Relaxed structures: Fm-3m Pt(111) on Pbam Ru5Si3(100)

12 cells of Pt(111) on 2 of Ru5Si3(100), with [01-1] along [001]; the film is strained by +1.4% and −3.8% in the plane and +1.7% along its normal. The learned potential PET-MAD placed the film on the substrate, for up to three pairs of terminations. DFT then relaxed up to 6 Å on each side of the interface, with the rest of the substrate held and the rest of the film rigid, and the same atoms of each slab alone.

The interface (Pt72Ru50Si30), relaxed in r2SCAN+rVV10:
152
Lattice="8.0324 0 0 0 9.7748 0 0 0 40.32" pbc="T T F"
Ru 0.001 4.782 7.529
Ru 4.017 4.782 7.529
Si 0.001 9.691 7.456
Si 4.017 9.691 7.456
Ru 0 2.204 8.064
Ru 4.016 2.204 8.064
Si 2.012 6.174 8.082
Si 6.028 6.174 8.082
Ru 2.008 8.826 8.198
Ru 6.024 8.826 8.198
Ru 2.011 3.705 8.875
Ru 6.027 3.705 8.875
Ru 0.004 7.21 8.971
Ru 4.02 7.21 8.971
Si 2.01 1.313 9.216
Si 6.026 1.313 9.216
Ru 0 0.001 9.949
Ru 4.016 0.001 9.949
Si 0.003 4.933 9.861
Si 4.019 4.933 9.861
Ru 0.002 2.692 10.635
Ru 4.018 2.692 10.635
Ru 2.01 5.912 10.64
Ru 6.026 5.912 10.64
Si 2.009 8.441 10.588
Si 6.025 8.441 10.588
Ru 2.009 1.119 11.608
Ru 6.025 1.119 11.608
Ru 0.001 7.547 11.61
Ru 4.018 7.547 11.61
Si 2.009 3.577 11.743
Si 6.026 3.577 11.743
Si 0 0 12.43
Si 4.016 0 12.43
Ru 0 4.887 12.43
Ru 4.016 4.887 12.43
Si 2.008 6.221 13.11
Si 6.024 6.221 13.11
Ru 0 2.219 13.255
Ru 4.016 2.219 13.255
Ru 2.008 8.706 13.297
Ru 6.024 8.706 13.297
Ru 2.008 3.818 14.18
Ru 6.024 3.818 14.18
Ru 0 7.107 14.222
Ru 4.016 7.107 14.222
Si 2.01 1.345 14.44
Si 6.022 1.345 14.44
Si 0 4.863 14.949
Si 4.016 4.861 15.005
Ru 0 9.736 15.104
Ru 4.016 9.757 15.087
Si 2.006 8.436 15.692
Si 6.026 8.436 15.691
Ru 0 2.601 15.82
Ru 2.013 6.011 15.815
Ru 6.019 6.011 15.816
Ru 4.016 2.622 15.867
Ru 2.006 0.985 16.935
Ru 6.026 0.984 16.935
Si 2.022 3.513 16.86
Si 6.01 3.512 16.86
Ru 4.016 7.571 16.919
Ru 0 7.54 16.96
Ru 0 4.802 17.376
Ru 4.016 4.864 17.505
Si 0 9.768 17.727
Si 4.016 0.013 17.769
Si 1.983 6.328 18.133
Si 6.05 6.327 18.133
Ru 0 2.385 18.469
Ru 4.016 2.397 18.54
Ru 1.999 8.615 18.879
Ru 6.033 8.614 18.879
Ru 1.937 4.194 19.253
Ru 6.095 4.193 19.253
Si 1.987 1.539 19.386
Si 6.045 1.539 19.386
Ru 0 6.468 19.442
Ru 4.016 6.77 19.384
Pt 4.016 0.132 20.212
Pt 8.031 2.877 21.138
Pt 1.375 0.359 21.289
Pt 6.655 0.359 21.29
Pt 2.704 2.751 21.367
Pt 5.326 2.751 21.367
Pt 4.015 5.159 21.372
Pt 2.67 7.724 21.412
Pt 5.36 7.724 21.413
Pt 1.313 5.332 21.51
Pt 6.717 5.332 21.509
Pt 8.031 7.852 21.514
Pt 2.696 1.223 23.639
Pt 5.334 1.223 23.64
Pt 8.031 1.219 23.606
Pt 1.332 3.627 23.678
Pt 6.698 3.627 23.678
Pt 4.015 3.674 23.698
Pt 2.687 6.135 23.741
Pt 5.343 6.134 23.741
Pt 1.355 8.593 23.737
Pt 4.015 8.609 23.662
Pt 6.675 8.593 23.737
Pt 8.031 6.118 23.791
Pt 1.332 2.088 25.974
Pt 4.014 2.084 25.968
Pt 6.697 2.088 25.974
Pt 2.674 4.524 25.999
Pt 5.355 4.524 25.999
Pt 8.031 4.519 25.997
Pt 1.339 6.987 26.026
Pt 4.014 6.984 26.015
Pt 6.69 6.986 26.026
Pt 2.68 9.437 25.985
Pt 5.349 9.437 25.985
Pt 8.031 9.442 26.002
Pt 1.337 0.528 28.279
Pt 4.014 0.528 28.279
Pt 6.692 0.528 28.279
Pt 2.675 2.972 28.279
Pt 5.353 2.972 28.279
Pt 8.03 2.972 28.279
Pt 1.337 5.416 28.279
Pt 4.014 5.416 28.279
Pt 6.692 5.416 28.279
Pt 2.675 7.859 28.279
Pt 5.353 7.859 28.279
Pt 8.03 7.859 28.279
Pt 0.001 1.345 30.566
Pt 2.678 1.345 30.566
Pt 5.356 1.345 30.566
Pt 1.339 3.789 30.566
Pt 4.017 3.789 30.566
Pt 6.694 3.789 30.566
Pt 0.001 6.232 30.566
Pt 2.678 6.232 30.566
Pt 5.356 6.232 30.566
Pt 1.339 8.676 30.566
Pt 4.017 8.676 30.566
Pt 6.694 8.676 30.566
Pt 1.341 2.154 32.895
Pt 4.019 2.154 32.895
Pt 6.696 2.154 32.895
Pt 0.002 4.598 32.895
Pt 2.68 4.598 32.895
Pt 5.357 4.598 32.895
Pt 1.341 7.042 32.895
Pt 4.019 7.042 32.895
Pt 6.696 7.042 32.895
Pt 0.002 9.486 32.895
Pt 2.68 9.486 32.895
Pt 5.357 9.486 32.895

The strained slab of Fm-3m Pt(111) alone (Pt72), relaxed in r2SCAN+rVV10:
72
Lattice="8.0324 0 0 0 9.7748 0 0 0 25.6" pbc="T T F"
Pt 1.339 0.242 7.082
Pt 4.016 0.242 7.082
Pt 6.694 0.242 7.082
Pt 0 2.686 7.082
Pt 2.677 2.686 7.082
Pt 5.355 2.686 7.082
Pt 1.339 5.13 7.082
Pt 4.016 5.13 7.082
Pt 6.694 5.13 7.082
Pt 0 7.573 7.082
Pt 2.677 7.573 7.082
Pt 5.355 7.573 7.082
Pt 0.001 1.133 9.395
Pt 2.679 1.133 9.395
Pt 5.356 1.133 9.395
Pt 1.34 3.577 9.395
Pt 4.017 3.577 9.395
Pt 6.695 3.577 9.395
Pt 0.001 6.02 9.395
Pt 2.679 6.02 9.395
Pt 5.356 6.02 9.395
Pt 1.34 8.464 9.395
Pt 4.017 8.464 9.395
Pt 6.695 8.464 9.395
Pt 1.34 1.987 11.669
Pt 4.018 1.987 11.669
Pt 6.695 1.987 11.669
Pt 0.002 4.43 11.669
Pt 2.679 4.43 11.669
Pt 5.357 4.43 11.669
Pt 1.34 6.874 11.669
Pt 4.018 6.874 11.669
Pt 6.695 6.874 11.669
Pt 0.002 9.318 11.669
Pt 2.679 9.318 11.669
Pt 5.357 9.318 11.669
Pt 1.341 0.393 13.942
Pt 4.019 0.393 13.942
Pt 6.696 0.393 13.942
Pt 0.003 2.837 13.942
Pt 2.68 2.837 13.942
Pt 5.358 2.837 13.942
Pt 1.341 5.28 13.942
Pt 4.019 5.28 13.942
Pt 6.696 5.28 13.942
Pt 0.003 7.724 13.942
Pt 2.68 7.724 13.942
Pt 5.358 7.724 13.942
Pt 0.005 1.21 16.23
Pt 2.683 1.21 16.23
Pt 5.36 1.21 16.23
Pt 1.344 3.653 16.23
Pt 4.021 3.653 16.23
Pt 6.699 3.653 16.23
Pt 0.005 6.097 16.23
Pt 2.683 6.097 16.23
Pt 5.36 6.097 16.23
Pt 1.344 8.541 16.23
Pt 4.021 8.541 16.23
Pt 6.699 8.541 16.23
Pt 1.346 2.019 18.558
Pt 4.023 2.019 18.558
Pt 6.7 2.019 18.558
Pt 0.007 4.463 18.558
Pt 2.684 4.463 18.558
Pt 5.362 4.463 18.558
Pt 1.346 6.906 18.558
Pt 4.023 6.906 18.558
Pt 6.7 6.906 18.558
Pt 0.007 9.35 18.558
Pt 2.684 9.35 18.558
Pt 5.362 9.35 18.558

The interface (Pt72Ru50Si30), relaxed in r2SCAN+rVV10:
152
Lattice="8.0324 0 0 0 9.7748 0 0 0 38.4" pbc="T T F"
Ru 4.013 2.037 6.543
Ru 8.029 2.037 6.543
Si 2.008 6.086 6.68
Si 6.024 6.086 6.68
Ru 2.01 8.728 6.736
Ru 6.026 8.728 6.736
Ru 2.013 3.737 7.424
Ru 6.029 3.737 7.424
Ru 0.002 7.212 7.445
Ru 4.019 7.212 7.445
Si 2.006 1.223 7.539
Si 6.022 1.223 7.539
Si 0.004 4.924 8.192
Si 4.02 4.924 8.192
Ru 4.015 0.005 8.359
Ru 8.031 0.005 8.359
Ru 0.003 2.69 9.03
Ru 4.019 2.69 9.03
Ru 2.01 5.947 9.126
Ru 6.027 5.947 9.126
Si 2.008 8.495 9.056
Si 6.024 8.495 9.056
Ru 2.009 1.133 9.991
Ru 6.025 1.133 9.991
Ru 0.001 7.548 10.037
Ru 4.017 7.548 10.037
Si 2.011 3.597 10.124
Si 6.027 3.597 10.124
Ru 0.001 4.879 10.847
Ru 4.018 4.879 10.847
Si 0 0.003 10.876
Si 4.016 0.003 10.876
Si 2.008 6.221 11.518
Si 6.024 6.221 11.518
Ru 0 2.219 11.663
Ru 4.016 2.219 11.663
Ru 2.008 8.706 11.704
Ru 6.024 8.706 11.704
Ru 2.008 3.818 12.588
Ru 6.024 3.818 12.588
Ru 0 7.107 12.63
Ru 4.016 7.107 12.63
Si 2.008 1.334 12.774
Si 6.024 1.334 12.774
Si 4.033 4.893 13.433
Si 8.015 4.893 13.433
Ru 0.043 9.767 13.448
Ru 3.974 9.767 13.448
Si 6.024 8.406 14.144
Si 2.008 8.453 14.142
Ru 4.096 2.675 14.279
Ru 7.953 2.675 14.279
Ru 2.008 5.959 14.274
Ru 6.024 5.957 14.378
Ru 6.024 0.951 15.128
Si 2.008 3.667 15.08
Ru 2.008 1.208 15.265
Ru 0.059 7.534 15.266
Ru 3.957 7.534 15.266
Si 6.024 3.568 15.395
Si 0.058 0.017 15.933
Si 3.958 0.017 15.933
Ru 0.033 4.92 16.089
Ru 3.983 4.92 16.089
Si 2.008 6.339 16.648
Si 6.024 6.208 16.814
Ru 6.024 8.639 16.822
Ru 4.242 2.244 16.871
Ru 7.806 2.244 16.87
Ru 2.008 8.706 17.017
Ru 2.008 3.273 17.407
Ru 6.024 3.888 17.858
Si 6.024 1.232 17.974
Ru 0.002 7.112 17.978
Ru 4.014 7.112 17.978
Si 2.009 1.14 18.311
Ru 4.067 9.659 18.357
Ru 7.981 9.659 18.357
Si 0.317 4.534 18.467
Si 3.699 4.534 18.467
Pt 6.024 6.003 19.434
Pt 2.008 8.311 19.673
Pt 2.008 3.538 20.185
Pt 6.024 0.923 20.29
Pt 4.725 3.429 20.305
Pt 7.323 3.428 20.305
Pt 0.64 5.933 20.335
Pt 3.376 5.933 20.336
Pt 4.684 8.244 20.435
Pt 7.364 8.244 20.434
Pt 0.7 1.068 20.497
Pt 3.316 1.068 20.498
Pt 0.668 4.301 22.618
Pt 3.347 4.301 22.618
Pt 6.024 4.313 22.617
Pt 2.007 6.752 22.602
Pt 2.008 1.89 22.714
Pt 4.699 1.852 22.681
Pt 7.349 1.852 22.681
Pt 4.703 6.697 22.677
Pt 7.344 6.697 22.677
Pt 0.685 9.143 22.674
Pt 3.33 9.143 22.674
Pt 6.024 9.147 22.688
Pt 2.009 5.149 24.936
Pt 2.009 0.263 24.956
Pt 4.686 0.254 24.973
Pt 7.364 0.254 24.973
Pt 0.668 2.717 24.966
Pt 3.349 2.717 24.966
Pt 6.025 2.689 24.959
Pt 4.687 5.131 24.957
Pt 7.363 5.131 24.957
Pt 0.676 7.585 24.957
Pt 3.341 7.585 24.957
Pt 6.025 7.569 24.973
Pt 0.673 1.131 27.243
Pt 3.35 1.131 27.243
Pt 6.028 1.131 27.243
Pt 2.011 3.574 27.243
Pt 4.689 3.574 27.243
Pt 7.366 3.574 27.243
Pt 0.673 6.018 27.243
Pt 3.35 6.018 27.243
Pt 6.028 6.018 27.243
Pt 2.011 8.462 27.243
Pt 4.689 8.462 27.243
Pt 7.366 8.462 27.243
Pt 2.014 1.947 29.53
Pt 4.691 1.947 29.53
Pt 7.369 1.947 29.53
Pt 0.675 4.391 29.53
Pt 3.353 4.391 29.53
Pt 6.03 4.391 29.53
Pt 2.014 6.835 29.53
Pt 4.691 6.835 29.53
Pt 7.369 6.835 29.53
Pt 0.675 9.278 29.53
Pt 3.353 9.278 29.53
Pt 6.03 9.278 29.53
Pt 2.016 0.313 31.859
Pt 4.693 0.313 31.859
Pt 7.371 0.313 31.859
Pt 0.677 2.757 31.859
Pt 3.354 2.757 31.859
Pt 6.032 2.757 31.859
Pt 2.016 5.2 31.859
Pt 4.693 5.2 31.859
Pt 7.371 5.2 31.859
Pt 0.677 7.644 31.859
Pt 3.354 7.644 31.859
Pt 6.032 7.644 31.859

The interface (Pt72Ru50Si30), relaxed in r2SCAN+rVV10:
152
Lattice="8.0324 0 0 0 9.7748 0 0 0 40.32" pbc="T T F"
Ru 0.008 7.106 7.456
Ru 4.024 7.106 7.456
Ru 2.007 3.989 7.552
Ru 6.023 3.989 7.552
Si 2.011 1.579 7.811
Si 6.027 1.579 7.811
Si 2.015 8.34 8.28
Si 6.031 8.34 8.28
Ru 0.003 0.015 8.366
Ru 4.019 0.015 8.366
Si 4.014 4.946 8.359
Si 8.03 4.946 8.359
Ru 0.001 2.596 8.982
Ru 4.017 2.596 8.982
Ru 2.007 6.138 9.221
Ru 6.024 6.138 9.221
Ru 4.015 7.62 9.971
Ru 8.031 7.62 9.971
Ru 2.008 1.103 10.112
Ru 6.024 1.103 10.112
Si 2.01 3.579 10.066
Si 6.026 3.579 10.066
Ru 0 4.874 10.808
Ru 4.016 4.874 10.808
Si 0 9.765 10.869
Si 4.016 9.765 10.869
Ru 0 2.233 11.631
Ru 4.016 2.233 11.631
Si 2.009 6.177 11.616
Si 6.025 6.177 11.616
Ru 2.007 8.659 11.713
Ru 6.023 8.659 11.713
Ru 2.008 3.818 12.555
Ru 6.024 3.818 12.555
Ru 0 7.107 12.597
Ru 4.016 7.107 12.597
Si 2.008 1.334 12.742
Si 6.024 1.334 12.742
Ru 0 0 13.422
Ru 4.016 0 13.422
Si 0 4.887 13.422
Si 4.016 4.887 13.422
Si 2.008 8.441 14.101
Si 6.024 8.441 14.101
Ru 0 2.668 14.246
Ru 4.016 2.668 14.246
Ru 2.008 5.986 14.252
Ru 6.024 5.953 14.275
Ru 2.008 1.06 15.142
Ru 6.024 1.017 15.168
Si 6.024 3.586 15.247
Ru 4.027 7.525 15.281
Ru 8.021 7.525 15.281
Si 2.008 3.528 15.388
Ru 0.058 4.891 16.032
Ru 3.958 4.891 16.033
Si 4.047 9.753 15.995
Si 8.001 9.753 15.995
Si 2.008 6.246 16.62
Si 6.024 6.212 16.622
Ru 4.026 2.225 16.82
Ru 8.021 2.224 16.82
Ru 2.008 8.732 16.858
Ru 6.024 8.62 17.02
Ru 6.024 3.911 17.621
Si 6.024 1.27 17.71
Si 2.008 1.365 17.682
Ru 2.008 3.815 17.821
Ru 0.128 7.125 18.005
Ru 3.888 7.126 18.005
Ru 0.027 0.046 18.532
Ru 3.988 0.047 18.531
Si 4.083 4.674 18.754
Si 7.965 4.674 18.755
Ru 6.024 6.316 19.059
Ru 2.008 6.061 19.199
Si 2.009 8.62 19.3
Ru 4.634 2.416 19.435
Ru 7.413 2.417 19.435
Si 6.023 8.874 19.435
Pt 2.007 1.184 20.004
Pt 0.662 7.609 21
Pt 3.344 7.609 21.009
Pt 4.675 5.119 21.08
Pt 7.366 5.117 21.082
Pt 4.585 0.28 21.198
Pt 7.457 0.28 21.197
Pt 6.02 7.595 21.373
Pt 2.004 5.152 21.531
Pt 6.022 2.722 21.598
Pt 0.671 2.78 21.649
Pt 3.341 2.781 21.648
Pt 2.003 8.416 23.428
Pt 6.02 5.996 23.594
Pt 4.653 8.433 23.561
Pt 7.387 8.434 23.56
Pt 0.683 1.036 23.659
Pt 3.325 1.036 23.659
Pt 6.02 1.046 23.687
Pt 0.646 6.044 23.663
Pt 3.362 6.044 23.664
Pt 2.005 3.57 23.842
Pt 4.686 3.599 23.811
Pt 7.356 3.599 23.811
Pt 4.684 6.869 25.949
Pt 7.358 6.869 25.949
Pt 0.669 9.267 25.899
Pt 3.34 9.267 25.899
Pt 6.021 9.269 25.928
Pt 2.005 1.922 25.997
Pt 4.682 1.933 26.004
Pt 7.359 1.933 26.003
Pt 0.667 4.436 26.035
Pt 3.343 4.436 26.035
Pt 6.021 4.439 26.015
Pt 2.004 6.885 25.964
Pt 2.006 0.395 28.263
Pt 4.684 0.395 28.263
Pt 7.361 0.395 28.263
Pt 0.667 2.839 28.263
Pt 3.345 2.839 28.263
Pt 6.022 2.839 28.263
Pt 2.006 5.282 28.263
Pt 4.684 5.282 28.263
Pt 7.361 5.282 28.263
Pt 0.667 7.726 28.263
Pt 3.345 7.726 28.263
Pt 6.022 7.726 28.263
Pt 0.67 1.212 30.551
Pt 3.347 1.212 30.551
Pt 6.025 1.212 30.551
Pt 2.009 3.655 30.551
Pt 4.686 3.655 30.551
Pt 7.364 3.655 30.551
Pt 0.67 6.099 30.551
Pt 3.347 6.099 30.551
Pt 6.025 6.099 30.551
Pt 2.009 8.543 30.551
Pt 4.686 8.543 30.551
Pt 7.364 8.543 30.551
Pt 2.01 2.021 32.88
Pt 4.688 2.021 32.88
Pt 7.365 2.021 32.88
Pt 0.672 4.465 32.88
Pt 3.349 4.465 32.88
Pt 6.027 4.465 32.88
Pt 2.01 6.908 32.88
Pt 4.688 6.908 32.88
Pt 7.365 6.908 32.88
Pt 0.672 9.352 32.88
Pt 3.349 9.352 32.88
Pt 6.027 9.352 32.88
